Relaxed structures from a DFT study of these cases:
- an O vacancy with added 2 H near the interface of amorphous Al2O3 on amorphous InGaZn4O7
- an O vacancy near the interface of amorphous Al2O3 on amorphous InGaZn4O7

They can include metastable forms and reference structures, such as a clean host or a free molecule. Learned potentials proposed many of the starting structures, and made any amorphous part.

A periodic cell (Al52Ga11H2In11O154Zn44, charge +2), relaxed in r2SCAN:
274
Lattice="11 0 0 0 11 0 0 0 25.5228" pbc="T T T"
Al 3.625 1.351 0.029
Zn 3.548 4.369 0.061
Zn 0.557 1.329 0.188
O 5.499 3.866 0.177
O 8.568 7.745 0.188
Al 10.679 4.569 0.366
Zn 2.253 6.95 0.377
Zn 5.093 8.635 0.409
Ga 6.647 0.492 0.526
Zn 10.518 7.887 0.47
O 7.015 9.725 0.591
In 7.569 5.816 0.687
O 3.207 8.829 0.798
Zn 8.615 2.314 1.407
O 2.987 5.585 1.447
O 6.014 7.197 1.45
O 3.939 1.883 1.688
O 10.422 1.563 1.818
O 6.875 1.368 2.124
O 7.757 3.984 2.066
O 0.875 7.592 2.104
In 7.747 8.446 2.133
O 10.844 4.463 2.159
In 5.702 3.191 2.265
Zn 4.457 6.512 2.381
Zn 1.35 5.688 2.583
O 8.698 6.597 2.584
Zn 2.366 8.882 2.624
Zn 10.687 10.888 2.736
Ga 3.052 0.957 3.027
O 9.546 9.35 2.96
O 1.665 10.681 3.005
Zn 0.329 2.76 3.173
O 4.875 4.871 3.316
Zn 10.488 7.67 3.524
In 8.951 4.805 3.636
O 3.796 7.902 3.624
O 6.962 9.597 3.656
Zn 6.313 0.621 3.843
O 2.156 2.411 3.822
O 4.393 10.975 3.807
O 5.471 2.503 4.375
O 1.954 5.462 4.449
Zn 5.263 8.967 4.407
In 3.436 3.84 4.642
Ga 8.664 10.024 4.601
O 10.205 3.363 4.724
O 10.298 0.179 4.761
Zn 5.756 5.751 4.809
O 0.954 8.41 4.846
O 9.963 6.327 5.04
Zn 1.084 10.371 5.036
Zn 2.617 7.289 5.077
O 7.682 0.452 5.343
O 7.575 5.008 5.273
O 6.378 7.389 5.526
Zn 4.288 0.525 5.678
In 0.383 4.836 5.746
O 8.934 8.67 5.833
Zn 9.434 1.584 5.875
Ga 8.155 6.872 5.876
In 6.448 3.247 6.15
O 4.648 4.668 6.076
O 2.424 0.214 6.167
O 5.059 9.756 6.189
In 10.794 7.994 6.577
O 1.828 3.573 6.654
O 3.259 7.713 6.844
Zn 6.648 10.792 6.872
O 5.399 1.46 7.014
Zn 1.51 1.653 6.956
O 8.204 2.468 7.126
Zn 5.322 8.112 7.159
O 0.591 6.185 7.419
Zn 2.826 9.598 7.376
O 10.717 1.457 7.58
O 8.729 6.865 7.711
O 0.83 9.382 7.655
Zn 4.656 5.105 7.955
O 6.233 4.029 8.203
Zn 2.324 6.84 8.262
O 6.785 9.663 8.424
Zn 4.225 1.213 8.527
Zn 9.723 2.866 8.479
Ga 1.969 3.833 8.504
O 5.584 6.755 8.473
Zn 0.071 10.839 8.622
Zn 6.987 2.313 8.714
Zn 7.294 5.633 8.723
O 2.559 2.121 8.897
Zn 10.269 5.746 8.895
O 3.845 10.322 8.905
O 3.1 5.129 9.124
In 8.343 8.484 9.07
O 8.799 4.486 9.237
O 0.392 4.019 9.399
O 9.499 10.122 9.676
O 5.683 1.424 9.884
O 2.396 7.705 9.946
Zn 5.655 10.236 9.988
O 8.59 2.041 10.064
O 10.447 7.117 10.269
Zn 5.508 7.281 10.314
O 1.157 10.97 10.294
O 7.506 7.06 10.354
Ga 8.495 0.34 10.734
In 2.845 9.628 10.653
Ga 8.435 3.727 10.935
In 2.182 1.704 10.969
Ga 1.073 7.263 11.098
Zn 3.434 5.097 11.167
O 4.763 8.83 11.208
Zn 0.422 4.422 11.348
Zn 10.758 9.968 11.335
O 7.046 10.481 11.338
Ga 5.428 2.463 11.357
O 6.664 3.847 11.4
O 3.732 3.188 11.542
Zn 8.931 6.842 11.652
O 3.517 0.309 11.804
O 9.595 4.905 11.776
O 4.926 6.109 11.861
O 0.686 2.651 12.091
O 1.694 5.772 12.097
O 1.071 8.804 12.139
O 9.642 0.314 12.185
O 9.165 8.598 12.541
Zn 6.426 5.307 12.721
Zn 4.663 7.782 12.863
Zn 7.553 9.564 12.906
Ga 10.208 1.842 12.968
O 5.687 1.644 13.137
O 8.616 2.801 13.084
Al 4.156 0.58 13.399
Zn 10.688 8.287 13.511
O 8.02 6.11 13.591
Zn 9.369 4.782 13.73
O 3.034 7.571 13.896
Zn 4.317 3.275 14.024
O 6.323 8.186 14.003
Ga 7.123 2.508 14.107
Zn 1.553 2.814 14.103
Al 2.034 6.087 14.055
O 3.161 1.696 14.225
O 0.242 1.28 14.318
O 6.171 4.123 14.325
O 2.795 4.473 14.256
O 4.265 10.02 14.306
O 0.399 6.855 14.384
O 10.854 4.011 14.473
H 1.388 9.876 14.743
O 7.2 10.481 14.677
Al 7.601 7.23 14.9
Al 2.884 8.998 14.886
H 9.214 10.197 15.043
Al 5.771 9.485 15.124
Al 0.414 0.134 15.526
O 7.722 1.953 15.799
O 8.925 7.983 15.774
O 9.797 10.399 15.795
Al 5.921 4.824 16.057
O 4.356 5.701 16.098
O 1.895 5.953 16.103
Al 0.343 6.763 16.149
Al 7.282 0.343 16.172
O 4.621 3.262 16.152
Al 10.921 3.963 16.197
Al 3.028 4.389 16.175
O 6.772 6.446 16.202
O 1.579 3.227 16.297
O 3.069 8.714 16.541
O 5.511 0.339 16.589
O 10.186 5.575 16.717
O 6.062 8.889 16.738
O 7.468 4.255 16.929
O 0.344 8.316 17.013
Al 9.688 8.99 16.965
O 0.879 0.54 17.069
Al 4.871 1.892 17.206
O 9.911 3.02 17.218
Al 8.068 2.675 17.506
Al 1.647 1.986 17.568
Al 8.63 5.406 17.608
Al 3.514 6.326 17.558
Al 6.383 7.427 17.802
O 7.689 10.838 17.791
Al 1.928 8.738 17.856
O 3.313 1.509 17.956
O 3.102 4.621 18.013
Al 5.989 10.176 18.084
O 6.243 2.425 18.239
O 5.037 6.496 18.504
O 7.789 6.622 18.57
O 2.429 7.237 18.601
O 9.532 9.434 18.666
O 2.207 10.092 18.9
O 8.86 1.854 18.971
O 1.11 2.894 18.97
Al 10.236 3.066 19.121
O 9.138 4.539 19.136
O 5.976 8.762 19.142
Al 8.942 0.113 19.249
Al 3.331 0.379 19.335
O 5.093 0.142 19.369
Al 2.532 4.14 19.601
Al 5.795 3.094 19.788
O 6.482 4.689 20.116
O 1.125 5.298 20.054
O 0.741 8.414 20.145
Al 10.012 8.488 20.075
O 3.981 3.045 20.153
Al 8.175 5.619 20.2
Al 5.204 5.902 20.157
O 10.671 0.257 20.294
Al 2.009 6.97 20.339
O 9.357 6.971 20.479
Al 1.173 10.157 20.476
Al 5.038 8.604 20.63
O 7.774 10.806 20.573
O 3.565 5.542 20.651
Al 6.134 0.323 20.945
O 2.441 0.44 20.857
O 10.511 3.041 20.953
O 3.305 8.306 20.991
O 5.96 2.055 21.2
O 5.861 7.13 21.246
Al 0.532 4.399 21.433
O 9.519 9.169 21.647
Al 10.742 1.444 21.694
O 5.289 9.96 21.69
Al 4.311 2.594 21.899
O 2.15 3.778 22.02
O 8.364 5.557 22.055
O 1.817 6.63 22.147
Al 9.028 7.303 22.211
Al 8.432 10.477 22.246
O 0.949 10.058 22.398
O 9.231 1.133 22.538
Al 3.268 5.322 22.531
Al 2.347 0.316 22.643
O 3.983 1.121 22.811
O 4.711 4.076 22.829
Al 2.962 8.053 22.773
O 6.84 0.301 22.991
O 1.06 1.619 22.959
O 10.766 4.816 22.984
O 7.631 7.938 23.031
Al 5.972 7.208 23.133
O 4.2 6.812 23.182
O 10.432 7.49 23.301
O 7.54 3.377 23.411
Al 8.939 4.582 23.371
Al 10.627 9.298 23.424
Al 5.066 10.529 23.424
O 3.257 9.822 23.509
Al 7.889 1.657 23.557
Al 0.807 6.348 23.681
Al 1.629 3.267 23.773
O 8.979 9.943 23.912
Al 6.033 4.211 24.026
O 2.263 5.078 24.095
O 5.75 8.851 24.123
O 6.535 5.87 24.243
O 1.926 7.853 24.245
Al 7.713 8.885 24.577
O 3.023 2.733 24.733
Al 2.122 9.556 25.036
O 5.051 0.393 25.107
O 0.397 3.16 25.119
O 0.3 9.529 25.134
O 9.068 4.719 25.152
O 8.011 1.466 25.279
O 2.18 0.32 25.48
O 0.341 6.135 25.451

A periodic cell (Al52Ga11H2In11O154Zn44), relaxed in r2SCAN:
274
Lattice="11 0 0 0 11 0 0 0 25.5228" pbc="T T T"
O 2.174 0.323 0.002
Al 3.617 1.353 0.058
Zn 3.567 4.398 0.051
Zn 0.55 1.326 0.214
O 5.519 3.894 0.173
O 8.559 7.753 0.174
Al 10.68 4.579 0.358
Zn 2.243 6.971 0.385
Zn 10.513 7.905 0.446
Zn 5.084 8.635 0.384
Ga 6.642 0.5 0.516
O 7 9.73 0.585
In 7.558 5.813 0.668
O 3.203 8.841 0.796
Zn 8.618 2.297 1.432
O 2.989 5.601 1.445
O 6.005 7.197 1.431
O 3.956 1.87 1.715
O 10.422 1.55 1.843
O 6.873 1.362 2.125
O 7.762 3.977 2.068
O 10.85 4.471 2.148
O 0.869 7.603 2.094
In 7.746 8.449 2.124
In 5.702 3.193 2.278
Zn 4.459 6.518 2.389
Zn 1.351 5.7 2.588
O 8.685 6.593 2.562
Zn 2.362 8.895 2.641
Zn 10.73 10.889 2.811
O 9.541 9.361 2.954
O 1.677 10.675 3.043
Ga 3.05 0.947 3.062
Zn 0.334 2.772 3.171
O 4.872 4.875 3.326
Zn 10.484 7.683 3.538
In 8.947 4.815 3.642
O 3.794 7.904 3.63
O 6.95 9.579 3.656
O 2.16 2.429 3.811
O 4.407 10.976 3.825
Zn 6.314 0.616 3.853
O 5.487 2.507 4.386
O 1.955 5.46 4.448
Zn 5.263 8.953 4.449
Ga 8.649 10.013 4.603
O 10.204 3.359 4.712
In 3.43 3.84 4.668
O 10.287 0.16 4.798
Zn 5.738 5.753 4.835
O 0.925 8.369 4.853
O 9.961 6.294 5.035
Zn 2.606 7.297 5.086
O 7.564 5.015 5.273
Zn 1.015 10.313 5.254
O 7.672 0.434 5.356
O 6.354 7.384 5.571
Zn 4.314 0.533 5.699
In 0.386 4.817 5.751
O 8.929 8.631 5.788
Zn 9.444 1.578 5.907
Ga 8.13 6.859 5.912
O 4.649 4.66 6.096
O 2.461 0.249 6.182
In 6.46 3.24 6.172
O 5.065 9.76 6.214
In 10.754 7.94 6.61
O 1.853 3.583 6.659
O 3.268 7.732 6.838
Zn 6.659 10.788 6.913
O 5.42 1.458 7.04
Zn 1.544 1.657 7.02
O 8.215 2.475 7.13
Zn 5.372 8.152 7.251
O 0.599 6.16 7.424
O 0.783 9.52 7.428
Zn 2.853 9.607 7.405
O 10.728 1.492 7.584
O 8.757 6.884 7.726
Zn 4.682 5.11 7.978
O 6.257 4.037 8.202
Zn 2.367 6.798 8.234
O 6.777 9.585 8.418
Zn 9.72 2.869 8.53
Ga 1.994 3.839 8.522
O 5.576 6.752 8.535
Zn 4.25 1.196 8.569
Zn 0.066 10.849 8.627
Zn 7.006 2.341 8.766
Zn 7.301 5.616 8.841
O 2.58 2.123 8.893
Zn 10.257 5.706 8.916
O 3.865 10.309 8.933
O 3.125 5.133 9.14
In 8.376 8.49 9.177
O 8.803 4.464 9.329
O 0.413 4.007 9.41
O 9.526 10.152 9.669
O 2.337 7.762 9.846
O 5.697 1.413 9.919
Zn 5.689 10.219 10.037
O 8.571 2.037 10.052
O 10.423 7.139 10.206
O 1.181 10.978 10.251
O 7.505 7.034 10.388
Zn 5.507 7.266 10.393
In 2.848 9.616 10.704
Ga 8.554 0.368 10.8
In 2.167 1.705 10.985
Ga 1.052 7.283 11.038
Ga 8.44 3.662 11.089
Zn 3.47 5.119 11.235
O 4.765 8.833 11.245
O 6.624 3.924 11.341
O 7.147 10.383 11.313
Ga 5.433 2.492 11.373
Zn 0.446 4.405 11.366
Zn 10.797 10.016 11.397
O 3.727 3.198 11.514
Zn 8.954 6.853 11.681
O 3.486 0.311 11.837
O 9.629 4.917 11.821
O 1.714 5.803 12.029
O 4.934 6.154 11.977
O 1.144 8.809 12.065
O 9.755 0.417 12.177
O 0.742 2.672 12.159
O 9.27 8.604 12.461
Zn 6.476 5.313 12.772
O 8.48 2.647 12.876
Zn 4.741 7.872 12.99
Zn 7.692 9.577 12.972
O 5.683 1.631 13.095
Ga 10.211 1.958 13.135
Al 4.186 0.55 13.411
O 8.031 6.187 13.621
Zn 10.773 8.492 13.592
Zn 9.667 5.185 13.776
O 2.975 7.624 13.91
Zn 4.321 3.311 14.047
Al 1.985 6.117 14.013
Ga 7.128 2.438 14.099
O 6.404 8.308 14.106
Zn 1.608 2.657 14.154
O 2.721 4.463 14.205
O 0.167 6.622 14.153
O 0.317 1.13 14.313
O 3.268 1.688 14.293
O 6.19 4.086 14.331
O 4.388 9.976 14.279
O 10.516 3.636 14.412
O 7.28 10.657 14.588
H 0.278 9.42 14.71
Al 7.625 7.286 14.966
Al 3.054 8.979 15.023
Al 5.896 9.763 15.242
H 2.052 10.225 15.227
Al 0.355 10.945 15.534
O 7.77 1.924 15.773
O 9.132 7.803 15.823
O 1.761 6.034 15.934
Al 8.108 0.226 16.01
O 4.338 5.723 15.996
Al 0.113 6.766 15.983
Al 10.764 3.787 16.125
Al 2.937 4.482 16.118
Al 5.889 4.789 16.061
O 9.68 10.5 16.06
O 1.499 3.257 16.238
O 4.594 3.279 16.156
O 6.83 6.391 16.231
O 5.349 0.164 16.542
O 10.099 5.428 16.577
O 3.285 8.369 16.645
O 6.455 8.925 16.708
O 0.858 0.544 17.041
O 7.384 4.174 17.003
O 0.39 8.275 16.988
Al 9.749 8.997 16.968
Al 4.836 1.797 17.08
O 9.84 2.883 17.253
Al 3.543 6.51 17.426
Al 1.611 1.986 17.503
Al 7.944 2.547 17.544
Al 8.556 5.371 17.552
O 7.712 0.069 17.761
Al 6.439 7.468 17.799
Al 1.956 8.656 17.83
O 3.282 1.529 17.913
O 3.044 4.756 17.907
Al 6.079 10.265 17.987
O 6.148 2.346 18.204
O 5.051 6.539 18.439
O 7.798 6.614 18.575
O 2.421 7.197 18.636
O 9.462 9.423 18.671
O 2.222 10.049 18.831
O 1.096 2.939 18.902
O 8.778 1.923 19.118
Al 10.2 3.078 19.106
O 9.184 4.588 19.105
O 5.951 8.825 19.067
Al 8.93 0.154 19.243
Al 3.326 0.362 19.249
O 5.082 0.144 19.333
Al 2.494 4.183 19.454
Al 5.73 3.104 19.721
O 3.926 3.114 20.088
O 6.46 4.692 20.067
O 1.139 5.287 20.077
Al 5.199 5.934 20.094
O 0.724 8.415 20.142
Al 9.995 8.51 20.072
Al 8.19 5.627 20.163
O 10.669 0.253 20.262
Al 2.024 6.959 20.343
Al 1.18 10.147 20.418
O 9.343 6.995 20.483
O 3.574 5.591 20.644
Al 5.03 8.653 20.576
O 7.747 10.809 20.564
O 2.439 0.432 20.79
Al 6.096 0.356 20.871
O 10.547 3.026 20.943
O 3.3 8.346 20.987
O 5.884 2.078 21.151
O 5.855 7.171 21.195
Al 0.582 4.355 21.435
Al 10.741 1.427 21.674
O 9.518 9.192 21.655
O 5.291 9.992 21.669
Al 4.225 2.645 21.845
O 8.372 5.548 22.038
O 2.201 3.75 22.059
O 1.827 6.641 22.149
Al 9.028 7.297 22.204
Al 8.398 10.487 22.235
O 0.948 10.069 22.362
O 9.229 1.132 22.528
Al 3.287 5.341 22.517
Al 2.344 0.321 22.586
O 3.951 1.155 22.775
O 4.713 4.09 22.816
Al 2.967 8.076 22.761
O 1.06 1.615 22.947
O 6.831 0.329 23.004
O 10.792 4.804 22.974
O 7.63 7.942 23.014
Al 5.971 7.225 23.091
O 4.207 6.835 23.168
Al 8.957 4.577 23.35
O 10.435 7.494 23.29
O 7.551 3.379 23.404
Al 10.613 9.314 23.382
Al 5.063 10.573 23.395
O 3.251 9.851 23.5
Al 7.897 1.661 23.561
Al 0.819 6.356 23.672
Al 1.643 3.262 23.79
O 8.96 9.953 23.904
Al 6.037 4.219 24.001
O 2.277 5.093 24.098
O 5.75 8.873 24.101
O 6.531 5.883 24.213
O 1.936 7.867 24.24
Al 7.698 8.892 24.563
O 3.024 2.741 24.77
Al 2.118 9.573 25.026
O 5.044 0.418 25.093
O 0.395 3.157 25.123
O 9.072 4.732 25.133
O 0.294 9.544 25.096
O 8.018 1.475 25.286
O 0.34 6.145 25.44

A periodic cell (Al52Ga11H2In11O154Zn44), relaxed in r2SCAN:
274
Lattice="11 0 0 0 11 0 0 0 25.5228" pbc="T T T"
Al 3.625 1.35 0.015
Zn 3.551 4.377 0.07
Zn 0.561 1.336 0.223
O 5.502 3.879 0.156
O 8.566 7.744 0.163
Al 10.678 4.567 0.352
Zn 2.215 6.982 0.422
Zn 5.085 8.623 0.397
Ga 6.634 0.484 0.52
Zn 10.504 7.887 0.493
O 7.009 9.716 0.578
In 7.556 5.795 0.69
O 3.202 8.854 0.79
Zn 8.601 2.294 1.419
O 2.979 5.592 1.442
O 5.99 7.194 1.424
O 3.944 1.871 1.668
O 10.407 1.545 1.804
O 7.737 3.961 2.05
O 6.86 1.355 2.112
O 10.85 4.455 2.133
O 0.88 7.595 2.093
In 7.739 8.43 2.14
In 5.687 3.19 2.288
Zn 4.454 6.505 2.403
O 8.641 6.553 2.521
Zn 1.349 5.666 2.612
Zn 2.383 8.889 2.648
Zn 10.678 10.884 2.759
Ga 3.055 0.965 3.029
O 9.549 9.321 2.973
O 1.665 10.684 2.982
Zn 0.313 2.761 3.181
O 4.86 4.866 3.335
In 8.931 4.8 3.633
Zn 10.538 7.687 3.566
O 3.796 7.901 3.641
O 6.969 9.591 3.666
O 2.15 2.419 3.796
O 4.4 10.97 3.79
Zn 6.329 0.62 3.851
O 5.473 2.486 4.392
Zn 5.257 8.982 4.434
O 1.931 5.479 4.476
Ga 8.67 10.015 4.631
O 10.175 3.35 4.71
In 3.4 3.847 4.7
O 10.3 0.171 4.768
Zn 5.746 5.775 4.826
O 0.98 8.438 4.864
O 9.941 6.359 5.009
Zn 1.107 10.405 5.036
Zn 2.627 7.28 5.121
O 7.563 5.023 5.271
O 7.688 0.452 5.356
O 6.381 7.415 5.551
Zn 4.309 0.596 5.654
In 0.341 4.84 5.785
Zn 9.437 1.609 5.879
Ga 8.164 6.877 5.896
O 8.938 8.694 5.905
O 4.661 4.689 6.096
O 2.446 0.26 6.152
In 6.459 3.275 6.163
O 5.023 9.786 6.21
In 10.828 8.05 6.615
O 1.864 3.583 6.653
O 3.274 7.715 6.887
Zn 6.639 10.813 6.885
O 5.423 1.484 7.032
Zn 1.488 1.668 6.964
O 8.214 2.499 7.142
Zn 5.339 8.129 7.188
Zn 2.894 9.641 7.337
O 0.592 6.227 7.458
O 10.71 1.451 7.614
O 8.695 6.824 7.737
O 0.902 9.41 7.704
Zn 4.654 5.139 7.97
O 6.229 4.045 8.23
Zn 2.306 6.902 8.329
O 6.768 9.672 8.432
Zn 4.227 1.246 8.518
Zn 9.711 2.898 8.495
Ga 1.983 3.865 8.502
O 5.565 6.78 8.527
Zn 6.984 2.326 8.734
Zn 0.071 10.837 8.667
Zn 7.288 5.631 8.779
O 2.569 2.149 8.927
Zn 10.256 5.757 8.894
O 3.878 10.354 8.916
In 8.345 8.503 9.042
O 3.101 5.161 9.168
O 0.406 3.995 9.42
O 8.803 4.51 9.352
O 9.503 10.121 9.744
O 5.649 1.447 9.914
Zn 5.708 10.282 10.015
O 8.569 2.054 10.062
O 2.386 7.735 10.054
O 10.473 7.072 10.337
O 7.498 7.099 10.371
Zn 5.511 7.313 10.365
O 1.144 10.94 10.365
In 2.881 9.667 10.631
Ga 8.549 0.387 10.812
In 2.148 1.728 10.955
Ga 8.411 3.697 11.032
Zn 3.472 5.132 11.173
Ga 1.063 7.3 11.209
Zn 0.426 4.447 11.315
O 4.789 8.887 11.258
Ga 5.419 2.493 11.374
O 6.609 3.912 11.375
Zn 10.709 9.907 11.404
O 7.065 10.569 11.395
Zn 8.921 6.843 11.629
O 3.726 3.214 11.653
O 3.394 0.308 11.898
O 9.617 4.877 11.886
O 4.931 6.156 11.95
O 1.716 5.767 12.134
O 9.77 0.437 12.205
O 0.739 2.694 12.216
O 0.934 8.757 12.361
O 9.109 8.619 12.527
Zn 6.456 5.311 12.76
O 8.438 2.68 12.919
Zn 4.717 7.852 12.931
Zn 7.506 9.576 12.941
Ga 10.157 2.023 13.055
O 5.606 1.641 13.165
H 0.843 0.387 13.453
Al 4.104 0.573 13.451
Zn 10.498 8.16 13.643
O 8.015 6.167 13.652
Zn 9.557 5.031 13.82
O 3.003 7.57 13.911
Zn 4.317 3.28 13.955
Al 2.032 6.083 14.01
Ga 7.092 2.415 14.124
Zn 1.621 2.844 14.066
O 6.283 8.298 14.136
O 0.411 0.89 14.159
O 3.135 1.683 14.325
O 6.19 4.079 14.339
O 2.771 4.471 14.268
O 0.224 6.532 14.313
O 4.237 10.025 14.381
O 10.523 3.486 14.461
O 7.212 10.613 14.616
Al 7.555 7.298 14.951
Al 2.987 8.906 15.003
H 1.448 9.737 15.013
Al 5.803 9.765 15.294
Al 0.4 10.96 15.648
O 9.069 7.886 15.715
O 7.825 1.879 15.762
O 9.756 10.426 15.928
Al 8.131 0.173 15.967
O 4.396 5.694 16.045
O 4.599 3.23 16.137
Al 5.927 4.76 16.051
O 1.906 6.023 16.053
Al 0.271 6.654 16.116
Al 10.773 3.748 16.176
Al 3.034 4.409 16.159
O 1.511 3.266 16.25
O 6.893 6.358 16.267
O 5.347 0.151 16.579
O 10.114 5.402 16.597
O 3.195 8.458 16.647
O 6.395 8.892 16.723
Al 9.716 8.946 16.947
O 7.41 4.124 16.97
O 0.367 8.242 16.977
O 0.89 0.633 17.065
Al 4.851 1.781 17.105
O 9.86 2.822 17.27
Al 3.515 6.439 17.444
Al 7.963 2.506 17.543
Al 8.513 5.372 17.537
Al 1.669 2.056 17.565
O 7.772 0.005 17.714
Al 6.422 7.46 17.831
O 3.307 1.528 17.947
Al 1.927 8.643 17.901
O 3.095 4.676 17.957
Al 6.101 10.252 18.016
O 6.175 2.321 18.2
O 5.027 6.55 18.46
O 7.8 6.616 18.587
O 2.409 7.16 18.629
O 9.492 9.404 18.642
O 2.21 10.077 18.822
O 1.095 2.953 18.947
O 8.767 1.896 19.121
Al 10.187 3.063 19.131
O 9.162 4.566 19.077
O 5.985 8.814 19.092
Al 8.954 0.134 19.26
Al 3.353 0.351 19.282
O 5.111 0.137 19.354
Al 2.53 4.187 19.548
Al 5.757 3.073 19.726
O 6.465 4.673 20.038
O 3.958 3.073 20.117
O 1.122 5.303 20.067
Al 5.199 5.905 20.1
O 0.743 8.424 20.076
Al 10.008 8.482 20.055
O 10.671 0.262 20.245
Al 8.198 5.611 20.167
Al 2.025 6.947 20.351
Al 1.175 10.156 20.433
O 9.387 6.957 20.47
O 7.757 10.772 20.545
O 3.564 5.555 20.63
Al 5.041 8.618 20.583
O 2.449 0.412 20.803
Al 6.125 0.328 20.929
O 10.515 3.035 20.949
O 3.305 8.315 20.966
O 5.938 2.064 21.157
O 5.863 7.135 21.19
Al 0.546 4.381 21.43
O 9.524 9.172 21.618
Al 10.739 1.433 21.678
O 5.289 9.953 21.67
Al 4.293 2.611 21.862
O 2.167 3.773 22.018
O 8.359 5.545 22.022
O 1.825 6.643 22.142
Al 9.037 7.291 22.193
Al 8.414 10.457 22.225
O 0.937 10.063 22.353
O 9.225 1.113 22.508
Al 3.28 5.321 22.524
Al 2.349 0.312 22.605
O 3.976 1.124 22.761
O 4.718 4.081 22.799
Al 2.974 8.056 22.761
O 1.069 1.618 22.915
O 6.833 0.306 22.951
O 10.765 4.824 22.962
O 7.634 7.947 22.991
O 4.214 6.814 23.145
Al 5.981 7.207 23.096
O 10.443 7.492 23.27
O 7.542 3.368 23.384
Al 8.934 4.582 23.355
Al 10.626 9.298 23.408
Al 5.063 10.525 23.401
Al 7.89 1.649 23.543
O 3.252 9.825 23.477
Al 0.819 6.352 23.68
Al 1.645 3.263 23.767
O 8.97 9.937 23.887
Al 6.034 4.211 24.008
O 2.268 5.079 24.079
O 5.75 8.848 24.099
O 6.551 5.869 24.197
O 1.946 7.849 24.24
Al 7.709 8.876 24.567
O 3.045 2.738 24.713
Al 2.12 9.559 25.024
O 5.048 0.393 25.07
O 0.404 3.158 25.094
O 9.068 4.716 25.127
O 0.3 9.519 25.104
O 7.998 1.454 25.262
O 2.174 0.33 25.43
O 0.332 6.139 25.432
